Relaxed crystal structures

CsDy(C2O4)(SO4)·H2O (P21/c), relaxed in r2SCAN:
{"group": "P2_1/c", "cell": {"a": 8.142, "b": 11.918, "c": 9.285, "beta": 107.97}, "sites": [["Cs", "4e", 0.0609, 0.1803, 0.0927], ["Dy", "4e", 0.3661, 0.5925, 0.1731], ["H", "4e", 0.3303, 0.1337, 0.4316], ["H", "4e", 0.4218, 0.2484, 0.4399], ["C", "4e", 0.0399, 0.0481, 0.4668], ["C", "4e", 0.4283, 0.0448, 0.9786], ["S", "4e", 0.292, 0.6212, 0.7853], ["O", "4e", 0.0613, 0.6102, 0.1292], ["O", "4e", 0.1424, 0.5612, 0.6893], ["O", "4e", 0.2012, 0.058, 0.5182], ["O", "4e", 0.26, 0.6612, 0.9258], ["O", "4e", 0.3129, 0.0335, 0.8547], ["O", "4e", 0.3311, 0.7199, 0.7044], ["O", "4e", 0.3923, 0.1807, 0.3786], ["O", "4e", 0.4413, 0.1229, 0.0735], ["O", "4e", 0.4459, 0.5467, 0.8295]]}

Rb2NaZn2H5C4O14 (P21/c), relaxed in r2SCAN:
{"group": "P2_1/c", "cell": {"a": 5.193, "b": 11.276, "c": 11.688, "beta": 114.47}, "sites": [["Rb", "4e", 0.0434, 0.1661, 0.575], ["Na", "2a", 0, 0, 0], ["Zn", "4e", 0.33, 0.6027, 0.2954], ["H", "2d", 0.5, 0, 0.5], ["H", "4e", 0.0586, 0.698, 0.6816], ["H", "4e", 0.3778, 0.6708, 0.7242], ["C", "4e", 0.2891, 0.0718, 0.3184], ["C", "4e", 0.4299, 0.123, 0.9356], ["O", "4e", 0.0589, 0.0628, 0.3327], ["O", "4e", 0.2096, 0.1613, 0.9449], ["O", "4e", 0.2487, 0.7164, 0.7504], ["O", "4e", 0.2957, 0.1113, 0.217], ["O", "4e", 0.3318, 0.6163, 0.4655], ["O", "4e", 0.4247, 0.0883, 0.8293], ["O", "4e", 0.4735, 0.5401, 0.0904]]}

NaNd(CO3)2 (Pmc21), relaxed in r2SCAN:
{"group": "Pmc2_1", "cell": {"a": 5.113, "b": 6.358, "c": 7.074}, "sites": [["Na", "2a", 0, 0.0222, 0], ["Nd", "2b", 0.5, 0.3662, 0.2986], ["C", "2a", 0, 0.4673, 0.9689], ["C", "2b", 0.5, 0.0855, 0.7156], ["O", "2a", 0, 0.3555, 0.383], ["O", "2b", 0.5, 0.2696, 0.6372], ["O", "4c", 0.2206, 0.3787, 0.0058], ["O", "4c", 0.2866, 0.0106, 0.2526]]}

NaNd(CO3)2 (Pmc21), relaxed in r2SCAN:
{"group": "Pmc2_1", "cell": {"a": 4.995, "b": 8.135, "c": 5.931}, "sites": [["Na", "2a", 0, 0.1321, 0.76], ["Nd", "2b", 0.5, 0.3207, 0.2314], ["C", "2a", 0, 0.5237, 0.9124], ["C", "2b", 0.5, 0.9907, 0.0778], ["O", "2a", 0, 0.6764, 0.861], ["O", "2b", 0.5, 0.8331, 0.0702], ["O", "4c", 0.2258, 0.4484, 0.9315], ["O", "4c", 0.2795, 0.0722, 0.0869]]}

Ba(C2H2O4)(C2O4)·2H2O (C2/c), relaxed in r2SCAN:
{"group": "C2/c", "cell": {"a": 14.383, "b": 5.385, "c": 12.445, "beta": 116}, "sites": [["Ba", "4e", 0, 0.1612, 0.25], ["H", "8f", 0.1066, 0.0892, 0.0418], ["H", "8f", 0.187, 0.2729, 0.8097], ["H", "8f", 0.2266, 0.0923, 0.7429], ["C", "8f", 0.0242, 0.3904, 0.9814], ["C", "8f", 0.2337, 0.1626, 0.5383], ["O", "8f", 0.014, 0.3678, 0.8794], ["O", "8f", 0.0751, 0.2409, 0.0703], ["O", "8f", 0.1381, 0.1118, 0.4937], ["O", "8f", 0.1833, 0.1004, 0.7844], ["O", "8f", 0.1991, 0.4129, 0.3642]]}

Ba(C2H2O4)(C2O4)·2H2O (C2/c), relaxed in PBE0:
{"group": "C2/c", "cell": {"a": 14.417, "b": 5.523, "c": 12.69, "beta": 116.28}, "sites": [["Ba", "4e", 0, 0.1612, 0.25], ["H", "8f", 0.1054, 0.1025, 0.0352], ["H", "8f", 0.1802, 0.288, 0.8021], ["H", "8f", 0.2176, 0.1144, 0.734], ["C", "8f", 0.0257, 0.3986, 0.9808], ["C", "8f", 0.2331, 0.1632, 0.5367], ["O", "8f", 0.0211, 0.3946, 0.8833], ["O", "8f", 0.0724, 0.2415, 0.0636], ["O", "8f", 0.1405, 0.0936, 0.4867], ["O", "8f", 0.1728, 0.1241, 0.7722], ["O", "8f", 0.2026, 0.3923, 0.3627]]}
